Relaxed structures: BaLa on amorphous HfSiO4

The learned potential PET-MAD made the oxide and the electrode by melting and quenching. DFT then relaxed the atoms toward forces of 0.1 eV/Å.

A periodic stack of oxide and electrode (Ba12Hf19La12O76Si19), relaxed in r2SCAN:
138
Lattice="10.5 0 0 0 10.5 0 0 0 25.6795" pbc="T T T"
O 6.455 2.497 0.388
O 7.117 7.46 0.388
O 0.706 1 0.531
Si 9.756 1.775 0.555
O 1.773 9.127 0.811
O 5.784 9.683 1.014
O 5.805 5.163 1.307
O 3.89 7.013 1.278
Hf 10.245 8.479 1.347
O 0.39 6.594 1.435
Si 6.932 8.636 1.474
Hf 5.665 1.097 1.623
O 8.378 9.402 1.686
O 3.634 1.288 1.76
O 8.857 4.868 1.95
O 9.084 1.984 2.026
Hf 7.151 3.852 2.043
Si 4.402 5.714 2.03
Hf 1.95 0.119 2.178
O 3.295 4.515 2.152
Si 9.97 5.865 2.552
O 0.12 9.973 2.798
O 5.409 2.77 2.944
O 9.189 7.301 2.967
O 6.684 8.015 2.99
Hf 3.436 2.847 3.132
O 6.843 0.671 3.2
O 3.045 9.378 3.32
Hf 8.807 0.392 3.391
O 4.771 6.081 3.566
O 1.858 1.45 3.812
O 0.224 5.427 3.903
O 7.11 4.318 3.984
Si 7.981 7.835 3.951
O 8.484 9.206 4.623
Si 2.936 8.863 4.834
O 8.974 1.466 5.09
Si 4.422 6.294 5.108
O 7.827 6.691 5.086
O 1.568 8.06 5.138
O 3.555 2.386 5.29
Si 7.215 5.204 5.323
Si 2.336 1.273 5.392
O 4.205 7.924 5.391
Ba 6.299 1.972 5.461
O 3.052 5.564 5.546
Hf 1.033 6.102 5.633
O 2.938 10.264 5.747
O 5.679 5.551 5.906
O 8.097 4.257 6.308
O 1.093 1.525 6.378
Hf 9.9 2.841 6.384
O 0.743 4.265 6.382
Ba 10.093 9.465 6.79
O 10.354 6.885 7.076
Ba 2.992 3.984 7.744
O 9.551 2.648 8.21
Si 1.024 6.93 8.529
Ba 3.999 8.795 8.51
Ba 8.722 5.287 8.75
Ba 0.049 1.949 10.537
La 1.936 5.944 11.149
La 10.093 8.409 11.402
La 6.972 10.359 11.399
La 6.398 7.221 11.741
Ba 4.675 3.08 11.968
La 3.386 9.064 12.66
La 9.008 5.21 13.305
La 8.217 1.872 14.031
La 0.996 0.084 14.337
La 1.198 3.36 14.418
La 1.136 6.874 14.415
La 5.13 0.218 14.687
La 8.349 8.382 14.674
Ba 5.125 6.085 15.354
O 7.166 7.49 16.788
Ba 8.702 5.092 17.673
Ba 8.954 0.739 17.857
Ba 3.852 2.557 17.91
Ba 2.273 8.763 18.039
Si 6.768 7.981 18.254
O 5.275 7.454 18.64
O 6.847 9.582 18.626
O 7.927 7.282 19.273
O 4.105 10.482 19.332
O 5.989 4.606 19.408
Hf 4.386 5.902 19.534
O 9.964 9.112 19.518
O 2.417 6.608 19.59
O 5.804 1.956 19.752
O 8.165 3.142 19.852
O 10.289 6.538 20.107
Si 9.246 7.775 20.069
Si 6.547 3.333 20.205
Hf 6.023 10.447 20.216
O 1.784 10.094 20.389
Si 3.114 0.473 20.526
O 2.776 2.052 20.526
O 1.157 4.372 20.509
Si 1.291 5.975 20.575
O 10.453 1.621 20.95
Hf 10.465 10.1 21.302
O 4.247 5.504 21.421
O 6.368 8.947 21.461
Hf 8.63 2.253 21.613
O 8.926 8.277 21.628
O 4.11 0.155 21.833
Hf 1.422 2.902 21.819
O 6.664 3.295 21.856
O 1.625 6.386 22.117
Si 7.475 8.405 22.481
O 0.875 8.956 22.683
O 9.854 3.44 22.842
O 2.047 1.121 23.106
O 2.479 3.829 23.15
O 7.261 6.942 23.083
O 9.901 0.376 23.243
Hf 3.5 5.468 23.21
Si 3.603 0.652 23.34
O 7.643 1.582 23.371
O 7.676 9.452 23.715
Hf 0.701 7.214 23.788
O 4.686 1.683 23.887
Si 8.471 0.319 23.988
Hf 6.196 2.945 24.012
O 5.136 4.623 24.151
O 4.738 7.173 24.169
Si 9.399 4.215 24.254
O 10.004 5.674 24.314
O 7.747 4.401 24.424
O 3.348 9.957 24.423
Hf 1.165 10.025 24.461
Hf 6.431 6.216 24.695
O 2.311 6.391 24.655
O 10.148 8.626 25.049
Hf 3.296 8.009 25.337
O 9.843 3.169 25.428
O 8.718 0.723 25.515

A periodic stack of oxide and electrode (Ba12Hf19La12O76Si19), relaxed in r2SCAN:
138
Lattice="10.5 0 0 0 10.5 0 0 0 25.3539" pbc="T T T"
O 1.299 4.341 0.02
O 8.747 0.795 0.142
O 4.987 0.577 0.233
O 1.731 7.346 0.185
O 3.348 2.493 0.48
Si 2.779 4.048 0.549
O 7.328 8.528 0.773
Hf 1.121 9.18 0.99
Hf 5.583 9.232 1.041
O 9.801 2.898 1.266
Hf 8.55 7.119 1.337
Si 9.514 1.327 1.474
O 9.331 5.223 1.62
Hf 4.842 1.911 1.818
O 0.334 0.472 1.866
O 5.853 3.599 1.972
O 2.95 4.261 2.158
O 6.95 6.179 2.229
O 6.243 0.373 2.32
O 9.861 8.318 2.454
O 4.787 8.383 2.681
O 8.588 1.411 2.856
Si 6.499 4.777 2.901
O 2.321 9.369 2.886
Hf 9.686 3.991 3.146
O 3.56 1.432 3.167
Si 1.952 4.135 3.397
O 0.792 5.224 3.357
Si 7.332 0.556 3.512
O 1.032 2.733 3.492
O 7.758 4.117 3.677
Si 3.587 8.712 3.709
Hf 1.728 0.766 3.765
O 8.029 9.615 3.921
Si 9.563 8.923 3.975
O 5.38 5.143 4.073
O 0.168 9.972 4.518
O 3.134 7.373 4.552
O 6.538 1.264 4.697
O 2.916 4.116 4.687
O 4.167 9.719 4.827
O 9.291 7.659 4.971
Si 4.428 4.463 5.181
O 9.766 4.292 5.331
Ba 6.319 8.005 5.472
O 2.385 1.052 5.595
Hf 4.612 0.939 5.894
O 4.974 3.13 5.887
Hf 9.918 6.09 6.073
Si 2.871 6.815 6.077
O 1.403 6.13 6.184
Ba 7.787 2.936 6.329
O 4.085 5.654 6.29
O 5.905 10.236 6.793
Ba 1.508 3.279 6.971
O 3.058 7.918 7.207
Ba 1.213 9.836 7.334
La 5.121 4.351 8.525
Si 3.824 1.527 8.728
La 6.198 10.257 8.986
La 7.618 6.397 9.221
La 3.47 7.208 9.508
La 0.414 6.168 9.787
La 9.341 2.928 10.188
La 6.308 2.839 10.824
La 2.456 3.308 10.861
La 9.552 9.273 11.118
Ba 2.619 10.306 11.557
La 4.313 6.126 12.181
La 8.053 5.856 12.314
La 1.148 6.459 12.93
Ba 6.196 9.371 13.379
Ba 9.806 2.412 13.958
Ba 5.016 2.84 14.268
Ba 1.942 9.627 16.111
Ba 8.765 7.253 16.494
Ba 2.015 4.86 16.668
O 0.081 8.805 17.97
O 0.28 0.955 18.079
Ba 6.25 0.446 18.464
O 10.223 3.578 18.467
O 9.878 6.15 18.691
Si 10.089 10.134 18.806
O 2.163 2.66 18.893
Si 0.554 2.281 19.012
O 4.917 2.813 19.001
O 7.694 4.575 18.967
O 8.52 10.269 19.125
Si 9.287 4.737 19.229
Si 3.547 2.227 19.683
O 3.654 0.594 19.781
Hf 0.29 7.673 19.818
Hf 5.911 4.391 19.889
O 4.509 5.734 19.946
O 2.422 8.276 20.267
O 0.214 9.797 20.275
O 0.069 1.879 20.474
O 9.556 4.601 20.831
O 1.26 5.968 20.8
O 3.595 2.857 21.149
Hf 8.66 9.182 21.117
O 6.803 10.457 21.142
Hf 3.208 6.608 21.179
Hf 3.292 9.789 21.269
O 7.295 7.669 21.462
O 6.373 4.198 21.725
Si 0.396 4.894 21.695
O 4.627 8.169 21.695
O 1.336 3.593 21.803
O 10.104 7.945 21.944
O 2.007 0.163 22.419
Hf 0.574 1.609 22.356
Si 6.074 7.819 22.487
Si 6.275 0.105 22.65
Si 3.083 3.467 22.59
O 3.294 5.105 22.618
O 4.638 0.311 22.675
O 9.46 0.284 22.764
O 2.28 7.492 22.953
O 0.033 5.379 23.186
O 5.636 6.51 23.378
O 6.448 9.146 23.401
O 7.117 1.233 23.495
O 2.167 2.403 23.522
O 4.497 3.029 23.48
Hf 5.938 4.472 23.621
O 9.687 2.526 23.744
Hf 0.261 7.471 23.765
Si 8.699 1.197 23.912
Hf 3.454 1.004 24.301
O 7.641 4.227 24.528
Hf 3.364 6.834 24.529
O 9.29 6.533 24.917
O 10.291 8.985 24.938
Hf 9.673 4.437 25.041
O 4.407 8.287 25.152
O 3.936 5.033 25.26
O 2.285 10.312 25.278

A periodic stack of oxide and electrode (Ba12Hf19La12O76Si19), relaxed in r2SCAN:
138
Lattice="10.5 0 0 0 10.5 0 0 0 25.9919" pbc="T T T"
O 3.773 6.004 0.324
Hf 1.234 2.756 0.441
O 5.829 9.979 0.459
Hf 10.335 6.366 0.703
O 1.428 7.64 0.746
Si 2.343 8.949 0.915
O 9.834 2.4 1.072
O 8.3 10.135 1.251
O 6.089 7.515 1.506
Si 5.374 8.987 1.635
O 9.026 7.384 1.677
O 3.795 8.556 1.653
Hf 4.741 6.157 1.945
O 1.611 9.992 1.948
O 7.574 3.037 2.028
O 2.344 2.635 2.053
O 4.925 3.947 2.174
O 0.379 5.226 2.35
Si 3.761 2.765 2.747
O 4.611 1.418 2.803
Hf 8.276 8.796 2.836
Si 6.415 3.729 2.906
O 5.968 9.47 3.054
Hf 9.022 1.884 3.209
O 6.786 5.301 3.175
Si 0.847 10.092 3.374
O 10.089 9.117 3.537
O 0.303 1.107 3.609
O 3.701 6.471 3.573
O 7.903 0.391 3.772
Si 0.33 5.377 3.932
Hf 5.894 0.694 4.196
O 6.286 2.854 4.228
O 3.516 3.478 4.166
O 7.591 7.525 4.331
O 9.301 5.551 4.448
Si 7.705 5.946 4.452
O 1.2 6.662 4.503
O 1.863 9.833 4.62
O 0.997 4.104 4.774
O 8.81 2.711 4.949
Si 2.782 6.658 4.876
O 4.398 10.344 5.308
Si 2.518 3.852 5.36
Si 3.031 9.578 5.702
O 7.137 5.203 5.784
O 3.242 7.943 5.763
O 3.02 5.351 5.865
O 6.339 1.226 6.174
Hf 7.151 3.117 6.301
O 2.604 2.661 6.426
Ba 0.212 1.379 6.47
Hf 4.4 1.564 6.89
O 2.696 10.336 7.088
O 5.353 3.323 7.268
Ba 9.651 6.224 7.458
Ba 5.072 6.085 7.605
La 2.792 9.76 9.469
La 6.474 9.892 9.969
Ba 4.543 2.913 10.297
Ba 9.856 2.329 10.38
La 9.883 8.934 10.712
La 1.699 6.013 10.882
La 4.487 7.234 11.545
Ba 8.014 5.829 11.619
La 7.138 1.976 13.118
La 1.57 10.046 13.129
La 8.345 9.711 13.476
La 1.224 7.046 13.66
La 4.869 10.02 13.675
La 3.763 2.849 13.914
Ba 10.316 3.144 14.276
Ba 5.771 6.035 15.051
Ba 6.656 1.533 17.085
Ba 9.102 7.848 17.335
Ba 2.482 9.033 17.284
Ba 2.474 3.866 17.74
O 2.058 6.563 18.113
O 0.407 9.08 18.735
La 5.458 6.652 19.17
Si 1.195 6.161 19.421
O 10.07 6.46 19.38
O 3.519 0.681 19.837
O 6.292 10.415 19.77
O 8.891 10.277 19.901
O 7.616 7.956 19.965
Si 10.48 9.822 20.077
O 0.924 0.662 20.204
O 4.409 8.752 20.352
Si 7.566 9.521 20.443
O 2.298 2.959 20.465
Si 4.784 10.319 20.453
Si 2.275 1.37 20.7
O 6.741 5.526 20.69
Hf 8.661 6.142 20.805
O 1.847 6.977 20.804
O 4.012 5.205 21.285
Hf 2.059 4.771 21.491
O 0.019 8.958 21.464
Hf 3.681 7.379 21.736
O 8.637 4.236 21.847
O 4.863 0.419 21.939
O 8.19 1.467 22.145
O 0.078 5.719 22.117
O 7.263 9.534 22.051
O 0.08 2.401 22.267
O 2.339 1.157 22.391
Hf 5.841 4.855 22.413
Si 9.011 2.776 22.475
O 6.185 2.939 22.673
Hf 0.735 7.589 22.72
O 5.288 6.972 22.765
O 2.575 8.83 22.795
Hf 6.491 0.988 23.091
Si 1.355 2.203 23.242
O 2.425 6.274 23.201
O 2.013 3.682 23.275
Hf 6.935 7.96 23.408
Hf 9.137 5.422 23.771
O 7.185 5.828 23.774
Hf 3.641 10.221 23.835
O 5.403 9.42 23.866
O 4.553 4.394 24.02
O 8.974 3.246 24.066
O 4.687 1.529 24.314
O 10.354 6.89 24.524
O 1.161 1.656 24.731
Hf 2.807 5.125 24.84
O 7.513 0.977 25.015
Si 4.764 3.026 24.956
O 7.759 8.807 24.981
O 2.757 9.708 25.543
O 3.329 3.225 25.732
O 6.168 3.266 25.719
O 1.084 4.622 25.796
O 8.866 4.984 25.883
Si 7.401 10.092 25.91
Hf 8.164 3.08 25.954

A periodic stack of oxide and electrode (Ba12Hf19La12O76Si19), relaxed in r2SCAN:
138
Lattice="10.5 0 0 0 10.5 0 0 0 25.5288" pbc="T T T"
Hf 8.368 8.744 0.031
Si 0.102 2.301 0.17
Hf 4.422 1.606 0.286
O 3.217 10.266 0.27
O 2.372 5.392 0.397
O 0.473 0.769 0.583
Si 7.796 2.671 0.663
O 9.812 6.685 0.666
Hf 1.199 6.965 0.982
O 6.565 7.961 1.083
O 7.952 4.192 1.168
O 3.041 2.473 1.364
O 0.223 3.388 1.392
O 5.517 0.409 1.606
O 9.369 9.396 1.59
Si 3.019 9.588 1.742
O 1.41 9.061 1.759
Si 0.182 10.266 1.81
O 7.89 1.631 1.939
O 3.916 8.274 1.993
Hf 2.209 4.039 2.179
Hf 9.364 5.19 2.166
O 0.86 5.725 2.526
Si 6.613 0.921 2.666
O 3.095 0.15 2.943
O 3.835 4.759 2.968
O 0.243 0.614 3.149
Hf 5.658 8.211 3.057
O 8.623 6.669 3.334
O 7.146 10.037 3.454
O 6.006 1.889 3.751
O 9.087 3.886 3.868
O 1.47 3.438 4.033
O 5.315 6.585 4.047
Hf 0.029 2.149 4.367
Si 4.441 5.217 4.381
O 4.752 9.275 4.445
Si 3.473 10.28 4.487
Si 8.721 7.175 4.87
O 7.523 8.31 5.14
O 2.283 9.358 5.097
Si 7.641 9.986 5.087
O 5.311 4.14 5.17
O 9.138 0.091 5.303
O 3.827 1.069 5.378
O 3.184 5.568 5.401
O 10.049 7.895 5.437
Si 8.721 4.178 5.459
Hf 5.75 2.26 5.696
O 1.04 1.256 5.794
O 8.476 5.781 5.765
Hf 0.49 9.697 5.944
O 6.688 0.339 6.062
O 7.631 3.153 6.065
O 10.154 3.633 6.087
Hf 1.707 4.36 6.096
Ba 3.72 7.753 6.695
Hf 2.752 1.724 7.121
O 4.737 2.216 7.474
O 2.081 3.546 7.844
Ba 8.949 1.597 7.952
Ba 9.937 6.811 8.142
Ba 5.002 4.076 9.301
Ba 5.429 10.454 9.289
La 1.331 9.999 9.559
La 1.285 3.459 10.159
La 8.571 4.04 11.605
La 8.848 8.141 11.729
La 3.02 8.239 11.822
La 9.408 0.908 12.067
La 2.921 1.253 12.486
La 0.895 5.924 12.545
La 6.206 1.37 12.557
Ba 4.511 4.785 13.465
La 0.559 3.081 14.246
La 8.324 5.407 14.258
Ba 6.09 8.917 14.545
La 7.966 2.376 15.225
Ba 0.514 9.009 15.347
Ba 3.703 1.518 16.969
Ba 0.193 5.021 17.743
Ba 4.127 6 17.698
O 4.662 3.551 18.575
O 10.319 8.836 18.556
Si 1.269 7.921 18.788
O 6.216 1.511 19.126
O 8.323 0.014 19.301
O 2.951 1.255 19.607
Si 5.77 3.004 19.61
O 0.717 6.725 19.849
O 2.165 8.927 19.767
O 5.843 9.54 19.825
Si 9.592 9.58 19.805
Si 6.868 0.284 19.983
Hf 2.873 3.23 19.958
O 7.098 3.86 20.018
O 1.03 4.011 20.059
O 0.133 0.146 20.48
O 3.201 5.311 20.456
O 4.814 7.296 20.592
Ba 9.435 2.489 20.7
Hf 2.115 0.007 20.901
O 9.018 8.572 20.909
O 4.941 3.105 21.028
Si 5.333 8.749 21.149
Hf 1.171 5.622 21.447
O 7.053 0.68 21.541
Si 3.947 6.281 21.516
O 1.752 1.992 21.919
Hf 6.54 4.354 21.935
O 7.886 5.794 21.892
O 4.069 9.553 21.852
O 6.535 8.473 22.165
O 0.021 4.048 22.433
O 2.754 6.913 22.374
Hf 8.323 7.575 22.455
O 4.922 5.492 22.585
O 0.113 7.018 22.613
O 1.589 9.509 22.825
O 7.315 2.928 22.929
O 2.378 4.393 22.936
Si 1.29 3.168 22.956
Hf 6.671 1.092 23.517
Si 0.687 8.284 23.477
Hf 3.499 9.374 23.876
O 4.756 0.56 23.958
O 9.696 8.744 24.008
Hf 3.738 4.998 24.416
O 7.391 7.28 24.397
O 1.08 2.594 24.452
O 4.799 8.105 24.507
O 4.206 3.214 24.59
O 7.587 10.247 24.612
O 1.719 7.96 24.721
O 9.053 2.316 25.208
Si 5.963 7.214 25.23
O 6.447 2.234 25.388
O 5.34 5.765 25.398

A periodic stack of oxide and electrode (Ba12Hf19La12O76Si19), relaxed in r2SCAN:
138
Lattice="10.5 0 0 0 10.5 0 0 0 25.8078" pbc="T T T"
O 2.371 9.797 0.202
O 10.492 2.948 0.402
O 7.518 5.225 0.513
O 4.979 8.373 0.498
O 9.75 10.492 0.839
Si 6.573 4.031 0.986
O 5.033 4.615 1.136
O 10.033 5.778 1.293
O 3.63 6.493 1.81
O 8.403 7.706 1.781
Si 2.393 9.696 1.807
Hf 0.123 1.749 1.892
Hf 1.391 6.147 2.006
Si 5.269 9.024 2.023
O 6.623 9.904 2.117
O 2.515 4.254 2.253
Si 3.929 4.979 2.306
O 1.595 8.363 2.303
Hf 8.565 9.603 2.307
O 3.921 9.864 2.32
O 6.978 3.436 2.433
O 1.71 0.561 2.453
O 8.818 1.547 2.72
Hf 9.068 6.182 3.178
O 5.366 7.941 3.215
Si 8.086 2.832 3.467
O 0.76 2.529 3.69
O 9.122 4.066 3.767
O 4.627 4.96 3.811
O 9.506 9.132 3.968
O 1.959 6.269 4.113
Hf 0.783 7.949 4.241
Hf 0.698 4.558 4.438
Hf 2.291 1.346 4.452
O 7.315 6.445 4.642
O 2.229 9.677 4.636
O 4.211 1.395 4.662
O 7.402 2.178 4.767
Hf 5.479 6.873 4.805
O 10.011 6.428 5.013
O 2.592 3.608 5.114
Si 3.972 4.412 5.296
Hf 5.805 1.692 5.787
O 5.136 3.553 6.002
O 4.075 5.821 6.101
Si 2.008 9.678 6.261
O 1.659 0.787 6.386
O 0.9 8.506 6.447
Ba 8.633 7.933 6.545
O 5.669 8.019 6.462
O 5.75 0.043 6.926
O 3.339 9.262 7.133
Si 4.991 9.182 7.397
Ba 10.482 2.488 7.717
Ba 2.053 6.406 8.018
Ba 6.196 4.831 8.051
O 5.162 9.02 8.989
Ba 6.853 0.719 9.544
Ba 2.811 0.032 10.147
La 5.732 7.742 11.062
La 9.636 7.804 11.136
La 3.9 3.877 11.182
La 7.784 4.303 11.515
La 0.32 3.465 11.61
La 2.156 6.464 12.613
La 8.38 0.196 12.848
La 5.787 2.749 13.301
La 1.171 9.709 13.597
La 4.808 10.142 13.776
La 9.09 6.879 13.957
La 2.293 2.631 14.252
Ba 5.499 6.185 15.34
Ba 9.274 3.283 15.643
Ba 8.895 9.757 16.664
Ba 1.64 6.33 17.29
Ba 4.677 2.371 17.351
O 6.388 5.128 18.096
Hf 8.077 6.172 18.056
O 9.396 4.668 18.276
O 9.642 7.589 18.29
O 10.482 9.988 18.971
Hf 1.04 1.155 19.48
O 2.952 1.742 19.49
Si 10.253 8.478 19.508
Hf 5.155 5.626 19.605
Si 9.986 4.255 19.739
O 7.116 7.051 19.735
O 10.441 2.711 19.755
O 4.688 3.658 19.89
O 0.79 5.209 19.957
O 3.165 6.255 20.027
O 1.184 7.82 19.955
Si 4.039 2.322 20.572
Si 1.691 6.38 20.641
O 9.195 8.426 20.719
O 5.085 1.095 20.793
O 6.744 9.472 20.826
O 8.91 4.59 20.914
Si 7.609 8.1 20.894
O 7.69 2.317 21.206
Ba 4.025 8.877 21.163
O 1.256 0.332 21.304
O 5.284 6.533 21.537
Hf 6.753 0.774 21.896
O 3.32 2.623 21.976
Si 8.036 3.702 21.985
O 1.532 6.5 22.223
O 6.718 4.536 22.455
O 7.548 7.646 22.48
Si 5.526 5.599 22.833
Si 1.349 0.052 22.889
O 4.056 4.886 23.059
O 8.941 3.312 23.262
Si 3.275 3.504 23.321
O 0.715 9.064 23.29
O 8.154 10.157 23.256
O 2.938 10.482 23.255
O 6.03 1.706 23.426
O 5.667 9.311 23.481
O 1.72 3.744 23.617
Si 7.203 8.809 23.58
O 0.368 0.912 23.894
Hf 1.254 7.094 24.117
O 3.275 7.817 24.216
O 5.712 6.268 24.303
Hf 10.463 3.707 24.402
O 10.099 5.681 24.382
O 3.992 2.839 24.612
Hf 9.773 9.81 24.68
Hf 3.987 9.724 24.791
Si 5.387 2.026 24.858
O 7.939 8.425 24.975
O 10.425 8.034 25.389
O 5.002 0.685 25.636
O 2.156 6.023 25.584
Hf 4.145 6.594 25.578
O 6.486 2.878 25.686
Hf 8.84 6.649 25.799

A periodic stack of oxide and electrode (Ba12Hf19La12O76Si19), relaxed in r2SCAN:
138
Lattice="10.5 0 0 0 10.5 0 0 0 25.5964" pbc="T T T"
Si 3.76 4.123 0.01
O 7.157 5.401 0.055
Si 2.863 9.936 0.075
Si 6.918 3.813 0.235
O 3.121 8.341 0.216
Si 6.418 6.834 0.272
Si 10.31 0.099 0.615
O 0.294 6.557 0.646
O 6.74 0.289 0.779
O 7.478 7.884 0.794
O 3.997 0.252 0.876
O 1.469 10.354 0.903
Si 3.563 6.94 0.969
O 5.151 6.844 1.31
O 9.592 9.403 1.365
O 3.22 3.668 1.46
O 10.2 1.418 1.569
O 7.605 3.369 1.614
Si 5.369 0.371 1.744
O 0.257 3.959 1.702
Hf 7.768 9.291 2.144
O 2.679 6.718 2.307
Hf 0.611 5.701 2.473
O 5.648 9.459 2.537
Hf 9.245 3.073 2.646
O 5.355 1.601 2.722
Hf 1.314 0.935 2.868
Si 3.199 3.625 3.059
O 8.192 0.503 3.289
O 2.803 2.077 3.433
O 2.079 4.647 3.642
O 9.545 4.897 3.678
O 7.439 8.132 3.755
O 4.517 3.855 3.949
O 1.389 9.949 3.999
O 0.101 1.915 4.139
O 5.026 6.646 4.18
O 0.969 6.928 4.4
Hf 5.289 8.643 4.441
O 8.104 2.849 4.474
Hf 3.079 6.362 4.537
O 4.072 10.296 4.481
Si 7.868 1.22 4.684
Hf 4.712 1.771 4.705
O 6.436 0.797 5.285
Si 7.739 7.596 5.272
O 7.526 5.978 5.368
O 3.514 8.146 5.508
O 9.237 8.077 5.609
Hf 9.07 4.526 5.695
Hf 2.455 9.923 5.689
Si 10.38 1.629 5.777
Hf 5.681 4.877 5.78
Si 0.192 7.327 5.805
O 8.936 0.857 5.898
O 6.501 8.335 6.05
O 3.617 5.382 6.15
O 5.19 3.001 6.283
O 10.334 3.107 6.422
O 1.013 0.765 6.514
O 10.258 5.918 6.505
O 1.131 8.369 6.615
Ba 2.567 3.145 7.409
Ba 6.579 1.516 7.904
Ba 4.207 7.343 8
Ba 0.469 9.656 8.805
Ba 7.575 5.203 9.677
La 1.519 5.088 10.878
La 3.97 0.262 11.643
La 3.776 7.615 11.977
La 7.573 0.318 12.192
La 3.907 3.434 12.208
La 10.187 7.778 12.189
La 0.594 0.769 12.36
La 9.961 3.573 12.87
La 1.957 5.895 14.117
Ba 6.507 6.157 14.129
La 5.824 10.064 14.746
La 2.351 9.116 14.892
La 9.661 9.727 14.869
Ba 2.438 2.343 15.75
Ba 10.011 6.34 16.645
Ba 8.462 2.341 16.702
Ba 3.444 5.984 18.083
O 9.129 4.391 18.642
O 10.132 1.721 18.895
Ba 1.634 10.144 19.049
O 8.937 7.12 19.067
O 2.253 2.425 19.178
Ba 6.569 8.83 19.266
Hf 0.5 3.569 19.387
Si 8.501 5.537 19.551
O 6.909 5.574 19.76
O 7.904 0.852 20.034
O 4.112 4.16 20.116
Si 9.424 1.409 20.335
Si 3.051 3.007 20.476
Si 9.759 7.352 20.526
O 0.781 7.79 20.502
O 6.168 2.727 20.775
O 9.483 5.746 20.905
O 9.401 2.905 21.029
O 1.735 3.872 21.117
O 5.712 0.111 21.21
O 10.255 0.34 21.208
Si 6.786 1.324 21.157
Hf 5.825 4.657 21.163
O 8.825 8.373 21.368
O 3.47 1.899 21.583
O 2.208 9.896 21.746
Hf 2.207 7.803 22.035
O 6.547 7.637 22.06
Hf 4.047 0.128 22.419
O 4.713 5.801 22.443
O 7.687 1.529 22.532
O 7.336 4.537 22.469
Si 7.96 8.136 22.756
O 4.074 8.386 22.788
Hf 0.677 0.121 23.009
Hf 8.74 3.388 22.972
Si 5.233 7.23 22.958
O 0.544 2.173 23.149
O 1.636 6.102 23.059
Hf 1.485 3.923 23.156
O 0.653 8.495 23.391
O 7.687 9.494 23.55
O 8.708 7.066 23.675
O 10.17 4.632 23.793
O 5.296 0.662 23.879
O 2.592 10.496 24.173
Hf 0.038 6.694 24.313
Hf 7.125 0.672 24.371
O 2.935 3.469 24.39
O 5.748 7.298 24.469
O 9.909 0.293 24.683
O 7.668 2.813 24.72
O 3.397 5.716 25.492
O 5.315 3.64 25.582

A periodic stack of oxide and electrode (Ba12Hf19La12O76Si19), relaxed in r2SCAN:
138
Lattice="10.5 0 0 0 10.5 0 0 0 25.4979" pbc="T T T"
O 2.002 2.138 0.019
Si 4.601 5.073 0
O 3.492 10.361 0.013
O 8.381 3.583 0.072
O 9.486 8.388 0.078
Hf 6.399 2.907 0.17
Si 2.034 7.136 0.173
O 6.123 0.825 0.259
O 10.16 0.602 0.397
O 5.557 8.827 0.447
O 5.293 6.292 0.721
Si 4.959 10.298 0.767
O 4.18 3.817 0.932
Hf 1.644 10.454 0.926
O 1.829 8.412 1.175
O 2.629 6.105 1.303
O 9.216 6.202 1.275
O 0.549 3.981 1.448
Si 5.609 7.627 1.529
Hf 2.33 3.263 1.821
Si 9.42 0.6 1.883
O 8.207 10.053 1.905
Hf 9.221 4.082 2.015
O 6.886 3.733 2.204
O 7.038 7.571 2.234
Hf 8.848 8.189 2.244
O 4.785 0.064 2.341
O 9.196 2.069 2.438
O 2.093 1.36 2.485
O 4.452 7.889 2.635
O 0.12 10.191 2.639
Hf 2.495 7.224 3.051
Si 5.965 3.954 3.534
O 0.491 7.443 3.47
O 4.612 3.033 3.555
O 1.934 3.893 3.691
O 5.676 5.563 3.743
O 2.597 9.123 3.726
O 9.359 4.878 3.915
Hf 4.566 9.667 4.072
Hf 1.458 0.279 4.173
O 8.792 8.423 4.293
O 3.373 6.456 4.724
Si 10.285 8.054 4.82
Si 5.01 6.482 4.927
O 6.553 3.421 4.993
O 5.802 0.414 5.101
O 3.299 0.582 5.067
Si 1.599 3.326 5.148
O 5.466 8.05 5.071
O 0.83 1.881 5.205
Hf 4.714 2.127 5.394
Si 9.752 5.188 5.436
O 0.467 9.389 5.452
O 0.636 4.427 5.921
O 10.143 6.779 5.853
O 2.959 3.174 6.031
O 5.388 5.72 6.342
Ba 7.362 9.517 6.416
O 8.576 4.885 6.513
Hf 6.689 4.288 6.926
O 5.432 2.721 7.21
Ba 2.94 5.397 7.474
Ba 1.299 0.538 7.755
Ba 9.509 6.436 8.699
La 5.318 2.368 9.643
La 8.684 2.731 10.254
La 2.256 7.732 11.003
Ba 6.031 5.909 11.102
La 2.06 4.032 11.373
La 9.255 10.049 11.383
La 2.142 0.362 11.621
La 5.416 9.943 12.095
La 6.945 2.25 13.068
Ba 9.876 6.159 13.432
La 10.295 2.278 13.542
La 3.699 6.966 13.788
La 3.391 2.595 14.408
La 1.48 9.615 14.364
Ba 7.886 9.541 15.179
Ba 6.327 4.592 16.565
Ba 1.779 5.819 17.053
Ba 4.19 10.145 17.327
Si 3.393 2.791 17.522
Ba 0.037 2.26 17.793
O 4.829 3.356 18.417
O 2.597 1.828 18.832
O 5.385 0.728 19.394
O 7.779 2.692 19.712
O 3.765 8.942 19.666
O 2.173 6.738 19.893
Hf 5.775 2.569 19.992
O 1.87 4.036 20.199
O 4.774 6.518 20.184
Si 3.545 7.546 20.388
Ba 0.395 9.033 20.404
O 0.093 1.721 20.501
Hf 2.099 2.028 20.758
Si 1.652 5.45 20.878
O 8.691 10.294 20.998
O 7.219 5.849 21.066
Hf 4.713 10.312 21.05
Hf 8.702 1.837 21.245
O 0.121 5.766 21.218
O 6.314 9.027 21.178
O 4.142 2.106 21.318
O 2.55 0.071 21.44
O 5.325 4.228 21.388
Si 5.67 5.823 21.354
O 8.793 7.811 21.6
Si 7.819 9.099 21.748
O 6.616 1.41 21.754
O 3.297 7.944 21.993
Hf 8.869 5.825 22.133
O 2.642 5.573 22.164
O 8.568 3.666 22.539
O 5.112 6.418 22.771
O 2.254 2.961 22.922
O 0.714 8.925 22.939
Hf 4.23 3.479 22.968
Si 3.504 6.612 23.135
O 4.716 10.246 23.099
O 8.857 1.267 23.405
O 7.819 9.498 23.359
Hf 2.57 9.769 23.438
O 1.036 0.854 23.464
Hf 6.561 0.713 23.612
O 5.039 2.163 24.05
O 8.825 6.21 24.048
Si 1.263 2.343 24.091
Si 8.731 2.87 24.054
Hf 10.024 9.967 24.103
O 10.391 3.148 24.182
O 3.484 5.285 24.315
O 2.971 7.654 24.37
O 5.782 4.453 24.54
O 0.726 6.507 24.993
Si 9.649 6.77 25.299
